Relaxed structures from a DFT study of a free-standing (101) film of 4 cation layers cut from polar orthorhombic (Pmn21) HfO2; indexed on a 3.4 × 5.1 × 3.8 Å cell, bare, faces named by its polarization as cut

They can include metastable forms, forms that only their symmetry keeps from distorting, and reference structures, such as a clean host or a free molecule. Many lattices were held, and may come from another functional. Learned potentials proposed many of the starting structures, and made any amorphous part.

A film (8 Hf and 16 O atoms), relaxed in r2SCAN+rVV10:
24
Lattice="5.0933 0 0 0 5.1313 0 0 0 23.3" pbc="T T F"
O 3.529 2.107 7.015
O 0.982 3.025 7.015
Hf 0.048 1.61 8.027
Hf 2.595 3.521 8.027
O 1.339 0.023 8.841
O 3.885 5.108 8.841
O 3.983 2.534 9.469
O 1.436 2.597 9.469
Hf 2.645 1.046 10.293
Hf 0.099 4.085 10.292
O 0.757 0.653 11.247
O 3.304 4.478 11.247
O 3.304 1.913 12.052
O 0.757 3.218 12.052
Hf 0.098 1.519 13.007
Hf 2.645 3.612 13.007
O 1.435 0.031 13.831
O 3.982 5.1 13.831
O 3.884 2.543 14.458
O 1.337 2.588 14.458
Hf 2.593 0.955 15.272
Hf 0.046 4.176 15.272
O 0.98 0.459 16.285
O 3.527 4.673 16.285

A film (8 Hf and 16 O atoms), relaxed in r2SCAN+rVV10:
24
Lattice="5.0933 0 0 0 5.1313 0 0 0 24" pbc="T T F"
O 0.848 0.039 7.02
O 3.594 2.656 7.27
Hf 2.091 3.912 7.918
Hf 4.789 1.308 8.13
O 3.343 0.048 8.713
O 1.255 2.405 9.036
O 0.95 4.922 9.616
O 3.995 2.147 9.99
Hf 2.419 0.929 10.497
Hf 0.131 3.48 10.85
O 3.662 4.726 11.344
O 1.677 2.402 11.762
O 1.288 5.002 12.238
O 4.397 2.678 12.656
Hf 2.835 3.924 13.15
Hf 0.547 1.344 13.503
O 4.064 0.126 14.01
O 2.016 2.482 14.384
O 1.711 4.998 14.964
O 4.716 2.224 15.287
Hf 3.27 0.965 15.869
Hf 0.875 3.492 16.082
O 4.465 4.748 16.729
O 2.118 2.234 16.98

A film (8 Hf and 16 O atoms), relaxed in r2SCAN+rVV10:
24
Lattice="5.0933 0 0 0 5.1313 0 0 0 23.8" pbc="T T F"
O 4.131 1.931 6.98
O 1.584 4.497 6.98
Hf 0.347 0.617 7.862
Hf 2.894 3.182 7.862
O 1.437 2.084 8.719
O 3.984 4.649 8.719
O 3.751 2.336 9.691
O 1.204 4.902 9.691
Hf 2.265 1.236 10.582
Hf 4.812 3.802 10.582
O 3.681 0.061 11.49
O 1.133 2.626 11.489
O 1.256 0.192 12.312
O 3.801 2.758 12.311
Hf 0.085 1.613 13.218
Hf 2.632 4.179 13.22
O 4.085 0.123 14.112
O 1.537 2.689 14.111
O 4.32 2.444 15.079
O 1.775 5.009 15.08
Hf 3.23 0.979 15.938
Hf 0.683 3.545 15.937
O 1.92 2.294 16.819
O 4.467 4.86 16.82
